Relaxed crystal structures

Rb4Ni3F10 (I4/mmm), relaxed in r2SCAN+U:
{"group": "I4/mmm", "cell": {"a": 4.084, "c": 30.013}, "sites": [["Rb", "4e", 0, 0, 0.2974], ["Rb", "4e", 0, 0, 0.4322], ["Ni", "2a", 0, 0, 0], ["Ni", "4e", 0, 0, 0.136], ["F", "4c", 0, 0.5, 0], ["F", "4e", 0, 0, 0.0679], ["F", "4e", 0, 0, 0.2026], ["F", "8g", 0, 0.5, 0.136]]}
